Relaxed structures from a DFT study of the aqueous equilibrium [PbCl(H2O)3]⁺ ⇌ [PbCl(OH)(H2O)2] + H⁺

They can include metastable forms and fragments. Learned potentials proposed many of the starting structures.

A dissolved species (1 Cl, 6 H, 3 O and 1 Pb atoms, charge +1, singlet), relaxed in B3LYP-D4 in a continuum of water:
11
pbc="F F F"
Pb -0.224 1.151 -0.107
Cl -1.971 0.239 1.651
O -1.657 -0.225 -1.817
O 1.432 1.196 1.908
O 0.761 -1.155 -0.119
H -2.61 -0.177 -1.633
H -1.56 0.131 -2.716
H 2.343 1.347 1.605
H 1.468 0.351 2.386
H 0.317 -1.698 -0.793
H 1.702 -1.161 -0.364

A dissolved species (1 Cl, 8 H, 4 O and 1 Pb atoms, charge +1, singlet), relaxed in B3LYP-D4 in a continuum of water:
14
pbc="F F F"
Pb -0.497 0.194 -0.194
Cl 1.25 -0.754 1.569
O 1.098 2.288 -0.16
O 1.275 -0.751 -1.908
O -1.626 1.169 2.008
O -1.446 -2.283 0.073
H 0.984 2.817 -0.967
H 2.037 2.037 -0.161
H 0.846 -1.05 -2.726
H 1.735 -1.537 -1.569
H -0.978 1.396 2.695
H -2.091 2.001 1.822
H -0.737 -2.919 0.268
H -1.85 -2.607 -0.749

A dissolved species (1 Cl, 4 H, 2 O and 1 Pb atoms, charge +1, singlet), relaxed in B3LYP-D4 in a continuum of water:
8
pbc="F F F"
Pb -0.55 1.131 -1.158
Cl -2.672 0.531 0.268
O -0.072 -1.317 -1.123
O 0.674 1.241 1.015
H -0.297 -1.757 -0.285
H 1.633 1.13 0.896
H 0.867 -1.519 -1.273
H 0.417 0.559 1.66

A dissolved species (1 Cl, 10 H, 5 O and 1 Pb atoms, charge +1, singlet), relaxed in B3LYP-D4 in a continuum of water:
17
pbc="F F F"
Pb -0.074 0.292 0.172
Cl -0.795 -1.348 -1.791
O -2.521 -0.127 1.223
O -0.311 -2.001 1.678
O 2.397 -0.87 -0.324
O 1.508 1.474 -1.716
O -1.667 2.039 -1.03
H -2.278 -0.892 1.773
H -2.763 0.569 1.856
H 0.338 -2.031 2.399
H -0.141 -2.805 1.162
H 2.956 -0.932 0.467
H 2.319 -1.782 -0.646
H 1.823 2.343 -1.422
H 2.245 0.863 -1.533
H -1.22 2.4 -1.813
H -1.815 2.809 -0.456

A dissolved species (1 Cl, 10 H, 5 O and 1 Pb atoms, charge +1, singlet), relaxed in B3LYP-D4 in a continuum of water:
17
pbc="F F F"
Pb 0.167 -0.09 -0.247
Cl -1.799 1.473 0.615
O 1.856 1.861 0.716
O -1.53 -0.747 -2.198
O -1.389 -2.044 0.782
O 0.835 -0.079 2.495
O 0.457 1.698 -2.207
H -0.964 -2.908 0.653
H -1.086 -1.31 -2.853
H 2.76 1.729 0.389
H -0.136 1.448 -2.934
H 0.067 0.041 3.076
H -1.441 -1.94 1.746
H 1.839 1.431 1.592
H 1.349 1.65 -2.588
H -2.232 -1.307 -1.829
H 1.247 -0.906 2.793

A dissolved species (1 Cl, 6 H, 3 O and 1 Pb atoms, charge +1, singlet), relaxed in B3LYP-D4 in a continuum of water:
11
pbc="F F F"
Pb -0.263 1.148 -0.071
Cl -1.992 0.225 1.698
O -1.684 -0.228 -1.794
O 1.418 1.193 1.927
O 0.737 -1.151 -0.106
H -2.603 0.085 -1.835
H -1.34 -0.101 -2.693
H 2.324 1.342 1.609
H 1.46 0.348 2.405
H 0.275 -1.708 -0.755
H 1.669 -1.151 -0.385

A dissolved species (1 Cl, 6 H, 3 O and 1 Pb atoms, charge +1, singlet), relaxed in B3LYP-D4 in a continuum of water:
11
pbc="F F F"
Pb -0.214 1.161 -0.116
Cl -1.943 0.231 1.653
O -1.654 -0.215 -1.825
O 1.45 1.199 1.889
O 0.773 -1.144 -0.144
H -2.566 -0.37 -1.529
H -1.746 0.259 -2.668
H 2.36 1.353 1.587
H 1.483 0.349 2.359
H 0.34 -1.675 -0.834
H 1.718 -1.148 -0.371

A dissolved species with 12 outer waters (1 Cl, 32 H, 16 O and 1 Pb atoms, charge +1, singlet), relaxed in B3LYP-D4 in a continuum of water:
50
pbc="F F F"
Pb 0.08 0.594 -1.474
Cl 2.061 0.59 0.359
O 0.587 3.257 -1.43
O 1.948 -0.832 -2.889
O -1.767 1.519 -0.001
O -0.712 -1.576 -0.386
H -0.066 3.698 -1.995
H 1.467 3.383 -1.886
H 1.562 -1.235 -3.683
H 2.37 -1.581 -2.383
H -1.546 1.947 0.861
H -2.557 0.949 0.163
H -0.144 -2.383 -0.448
H -1.586 -1.8 -0.802
O 0.884 -3.787 -0.212
H 0.524 -4.62 -0.551
H 0.861 -3.86 0.78
O 3.094 -2.772 -1.43
H 2.343 -3.223 -0.97
H 3.532 -3.464 -1.948
O 0.458 0.622 3.128
H 1.051 0.611 2.348
H -0.112 1.41 2.964
O 0.749 -3.691 2.489
H 0.323 -4.444 2.927
H 0.096 -2.947 2.551
O -3.987 -0.052 0.39
H -3.945 -0.459 1.298
H -4.844 0.397 0.336
O -0.976 -1.567 2.363
H -0.926 -1.509 1.378
H -0.485 -0.768 2.687
O -3.192 -1.971 -1.382
H -3.596 -1.271 -0.811
H -3.284 -1.643 -2.289
O -1.04 2.787 2.322
H -1.706 3.283 2.821
H -0.417 3.46 1.936
O -3.638 -1.246 2.783
H -3.768 -0.659 3.543
H -2.653 -1.365 2.711
O 0.743 4.372 1.074
H 0.529 5.314 1.005
H 0.686 4.024 0.149
O 3.829 1.084 -3.435
H 4.642 0.8 -2.99
H 3.169 0.373 -3.244
O 3.006 3.513 -2.541
H 3.04 4.106 -3.306
H 3.313 2.631 -2.88

A dissolved species with 12 outer waters (1 Cl, 30 H, 15 O and 1 Pb atoms, charge +1, singlet), relaxed in B3LYP-D4 in a continuum of water:
47
pbc="F F F"
Pb -0.475 2.385 1.633
Cl -1.214 1.065 3.912
O -2.841 1.791 0.808
O 1.959 1.863 2.351
O -0.054 0.369 0.347
H -2.875 1.712 -0.177
H -3.106 0.904 1.154
H 2.481 1.928 1.516
H 2.081 0.932 2.65
H -0.673 -0.409 0.386
H 0.862 -0.017 0.366
O 1.924 2.918 -2.153
H 1.176 2.285 -2.301
H 2.425 2.92 -2.983
O -0.21 -1.426 -3.208
H 0.271 -1.925 -2.502
H 0.108 -1.779 -4.052
O -2.788 -1.362 -2.094
H -1.963 -1.433 -2.622
H -2.961 -0.396 -2.057
O 0.922 -2.623 -1.011
H 1.561 -1.99 -0.603
H 1.379 -3.476 -1.057
O -0.187 1.188 -2.266
H -0.128 0.92 -1.317
H -0.114 0.332 -2.748
O 3.307 1.863 -0.075
H 4.234 2.138 -0.134
H 2.846 2.28 -0.852
O -0.2 -1.872 3.085
H -0.565 -2.015 2.195
H -0.602 -1.028 3.375
O -1.469 -1.924 0.237
H -2.031 -1.754 -0.565
H -0.665 -2.362 -0.125
O 2.439 -0.721 0.246
H 2.562 -0.851 1.215
H 2.884 0.133 0.036
O 2.31 -0.839 2.961
H 1.437 -1.299 3.052
H 2.899 -1.222 3.628
O -2.868 1.45 -1.913
H -3.337 2.053 -2.509
H -1.912 1.485 -2.173
O -3.323 -0.65 2.015
H -2.68 -1.208 1.534
H -2.829 -0.331 2.793

A dissolved species with 12 outer waters (1 Cl, 34 H, 17 O and 1 Pb atoms, charge +1, singlet), relaxed in B3LYP-D4 in a continuum of water:
53
pbc="F F F"
Pb 0.35 0.235 -0.526
Cl 1.547 2.654 -0.815
O 0.824 -0.124 -3.12
O -1.789 1.54 -1.352
O 2.801 -0.762 -0.283
O 0.658 -1.441 3.047
O -0.725 0.582 1.926
H 1.813 -0.137 -3.159
H 0.519 -1.061 -3.135
H -2.554 0.946 -1.287
H -1.617 1.668 -2.324
H 3.004 -0.615 0.674
H 2.594 -1.719 -0.403
H 1.564 -1.123 2.837
H 0.443 -2.111 2.351
H -0.262 -0.148 2.42
H -1.64 0.262 1.736
O -0.968 1.78 -3.899
H -0.279 1.083 -3.771
H -1.548 1.444 -4.598
O 0.163 3.127 2.03
H -0.215 2.212 2.066
H 0.615 3.149 1.161
O 2.573 2.291 3.206
H 1.71 2.632 2.872
H 2.505 2.336 4.172
O -0.195 -2.61 -2.592
H -0.908 -2.41 -1.94
H -0.58 -3.238 -3.221
O -3.198 -0.279 1.125
H -3.706 0.574 1.06
H -3.675 -0.811 1.78
O 1.881 -3.269 -0.904
H 1.209 -3.125 -1.614
H 2.395 -4.045 -1.169
O 3.1 -0.256 2.384
H 2.931 0.678 2.677
H 3.913 -0.529 2.834
O -4.439 2.127 1.012
H -4.832 2.365 1.865
H -3.676 2.748 0.891
O -0.07 -3.231 1.098
H 0.671 -3.337 0.463
H -0.801 -2.863 0.553
O -2.244 3.64 0.399
H -2.005 2.971 -0.282
H -1.511 3.6 1.044
O 3.533 -0.025 -2.832
H 3.451 -0.257 -1.879
H 4.073 -0.73 -3.22
O -2.091 -2.168 -0.576
H -2.809 -2.808 -0.695
H -2.5 -1.415 -0.086

A dissolved species (1 Cl, 3 H, 2 O and 1 Pb atoms, singlet), relaxed in B3LYP-D4 in a continuum of water:
7
pbc="F F F"
Pb -0.87 0.644 -1.012
Cl -2.508 -1.213 -0.002
O -0.566 1.431 1.053
O 1.011 -1.067 -0.607
H 0.028 2.197 0.999
H 1.029 -1.34 0.326
H 1.877 -0.651 -0.758

A dissolved species (1 Cl, 1 H, 1 O and 1 Pb atoms, singlet), relaxed in B3LYP-D4 in a continuum of water:
4
pbc="F F F"
Pb -0.063 0.558 1.14
Cl -2.409 -0.46 0.45
O 0.767 -0.173 -0.771
H 1.705 0.075 -0.819

A dissolved species (1 Cl, 3 H, 2 O and 1 Pb atoms, singlet), relaxed in B3LYP-D4 in a continuum of water:
7
pbc="F F F"
Pb 0.609 0.028 -1.355
Cl -0.706 -2.299 -1.402
O -1.325 0.841 0.13
O 1.664 -0.662 0.488
H 2.286 0.032 0.76
H -1.162 1.749 0.436
H -1.367 0.31 0.944

A dissolved species (1 Cl, 3 H, 2 O and 1 Pb atoms, singlet), relaxed in B3LYP-D4 in a continuum of water:
7
pbc="F F F"
Pb -0.396 0.855 -1.157
Cl -1.892 -1.369 -1.183
O 1.492 -0.297 -1.41
O -0.156 0.413 1.357
H 0.553 0.964 1.732
H 1.353 -1.232 -1.19
H -0.954 0.665 1.851

A dissolved species (1 Cl, 5 H, 3 O and 1 Pb atoms, singlet), relaxed in B3LYP-D4 in a continuum of water:
10
pbc="F F F"
Pb -0.754 -0.21 0.286
Cl 1.292 -0.634 2.011
O -0.306 2.369 0.87
O -0.27 -2.702 -0.528
O 0.597 0.247 -1.445
H 0.952 1.143 -1.333
H 0.659 -2.785 -0.799
H -0.981 2.927 0.451
H -0.776 -2.882 -1.337
H -0.414 2.528 1.822

A dissolved species (1 Cl, 7 H, 4 O and 1 Pb atoms, singlet), relaxed in B3LYP-D4 in a continuum of water:
13
pbc="F F F"
Pb 0.406 0.553 0.124
Cl -0.337 1.853 -2.232
O -1.562 -0.516 0.131
O 1.036 -1.099 -1.929
O 0.916 -1.909 1.388
O -1.045 2.457 1.43
H 1.996 -1.215 -2.017
H -0.467 3.127 1.83
H -2.199 -0.013 -0.4
H 0.216 -2.504 1.077
H 0.796 -0.471 -2.635
H 1.735 -2.301 1.047
H -1.49 2.039 2.186

A dissolved species with 12 outer waters (1 Cl, 29 H, 15 O and 1 Pb atoms, singlet), relaxed in B3LYP-D4 in a continuum of water:
46
pbc="F F F"
Pb -2.519 -0.35 -0.592
Cl -2.648 -1.297 2.007
O -2.251 2.141 0.34
O -2.168 -2.822 -1.351
O -0.252 -0.239 -0.553
H -0.017 0.665 -0.833
H -1.463 -3.293 -0.847
H -3.126 2.599 0.324
H -1.768 -2.728 -2.249
H -1.988 2.049 1.295
O -1.478 1.62 2.876
H -0.485 1.619 2.851
H -1.735 0.68 2.809
O 1.386 -0.825 1.465
H 0.739 -0.593 0.734
H 0.999 -1.629 1.88
O -0.67 -2.586 -3.692
H 0.136 -2.375 -3.168
H -0.837 -1.792 -4.223
O 3.485 -1.233 -0.308
H 2.811 -1.138 0.406
H 3.713 -0.304 -0.54
O 0.018 -3.087 2.342
H -0.837 -2.612 2.321
H 0.076 -3.503 1.45
O -4.732 3.327 0.266
H -5.226 3.064 -0.527
H -4.708 4.297 0.225
O 1.257 1.57 2.756
H 1.576 2.144 2.024
H 1.344 0.657 2.38
O 1.231 -2.032 -1.77
H 2.135 -1.82 -1.445
H 0.655 -1.32 -1.347
O 2.161 2.951 0.483
H 2.396 3.886 0.581
H 1.356 2.937 -0.098
O 0.117 -3.975 -0.257
H 0.638 -3.344 -0.825
H 0.354 -4.867 -0.552
O 4.058 1.449 -0.867
H 3.945 1.661 -1.806
H 3.391 2.009 -0.4
O -0.018 2.65 -1.079
H -0.163 3.179 -1.877
H -0.888 2.61 -0.607

A dissolved species with 12 outer waters (1 Cl, 27 H, 14 O and 1 Pb atoms, singlet), relaxed in B3LYP-D4 in a continuum of water:
43
pbc="F F F"
Pb -1.482 -0.079 -2.847
Cl -3.118 -1.634 -1.341
O -1.488 1.534 -1.266
O 0.521 -0.951 -1.692
H -0.567 1.822 -1.101
H 0.392 -0.916 -0.697
H 1.225 -0.283 -1.916
O -0.568 4.603 0.46
H -0.454 5.564 0.506
H -1.402 4.443 -0.057
O 1.636 1.192 1.806
H 1.222 0.322 1.58
H 2.506 0.997 2.185
O 1.167 2.656 -0.5
H 1.386 2.175 0.331
H 0.647 3.442 -0.22
O -2.719 3.841 -1.007
H -3.5 3.693 -0.452
H -2.316 2.927 -1.144
O 0.871 -3.56 -2.435
H 0.846 -2.604 -2.185
H 1.723 -3.886 -2.109
O -0.291 -3.461 1.677
H 0.561 -3.929 1.823
H -0.635 -3.801 0.815
O 2.183 1.031 -2.426
H 1.864 1.725 -1.801
H 3.132 0.945 -2.251
O -1.998 0.777 1.254
H -1.576 1.497 1.774
H -1.881 1.061 0.303
O -1.267 -4.222 -0.797
H -1.866 -3.471 -0.989
H -0.495 -4.068 -1.392
O 0.139 -0.887 0.947
H -0.006 -1.813 1.275
H -0.701 -0.384 1.116
O -0.539 2.793 2.607
H -0.543 3.495 1.919
H 0.292 2.298 2.444
O 2.168 -4.705 2.164
H 2.815 -4.506 1.469
H 2.115 -5.674 2.173

A dissolved species with 12 outer waters (1 Cl, 31 H, 16 O and 1 Pb atoms, singlet), relaxed in B3LYP-D4 in a continuum of water:
49
pbc="F F F"
Pb -0.218 -0.532 2.434
Cl 2.272 -1.474 3.468
O 0.91 1.92 2.695
O -0.906 -3.049 1.948
O 0.963 -0.589 0.476
H 1.899 -0.727 0.685
H -0.049 -3.509 1.801
H 0.118 2.506 2.537
H -1.372 -3.083 1.078
H 1.186 2.085 3.61
O -1.806 0.878 0.715
H -1.169 1.154 0.021
H -2.483 0.323 0.243
O 0.24 -2.106 -1.535
H 0.521 -1.54 -0.747
H 0.886 -2.85 -1.531
O 0.404 1.5 -0.979
H 0.253 1.127 -1.873
H 0.686 0.705 -0.423
O -0.203 -0.065 -3.249
H 0.277 -0.119 -4.089
H 0.024 -0.891 -2.746
O 2.115 -4.1 -1.09
H 2.022 -4.098 -0.109
H 1.87 -4.998 -1.361
O 1.706 -4.003 1.665
H 2.033 -3.257 2.221
H 1.946 -4.807 2.152
O -1.319 3.29 2.027
H -1.735 2.47 1.683
H -0.998 3.728 1.2
O -2.083 -2.974 -0.536
H -2.377 -3.795 -0.957
H -1.237 -2.712 -0.998
O -0.348 4.156 -0.41
H 0.498 4.623 -0.225
H -0.075 3.241 -0.646
O -3.559 -0.644 -0.679
H -3.113 -1.522 -0.651
H -3.385 -0.309 -1.591
O 2.625 2.546 0.587
H 2.096 2.327 1.389
H 2.051 2.243 -0.143
O 2.178 5.225 0.218
H 2.442 4.291 0.42
H 2.178 5.677 1.075
O -2.931 0.297 -3.219
H -3.083 1.251 -3.286
H -1.95 0.191 -3.28
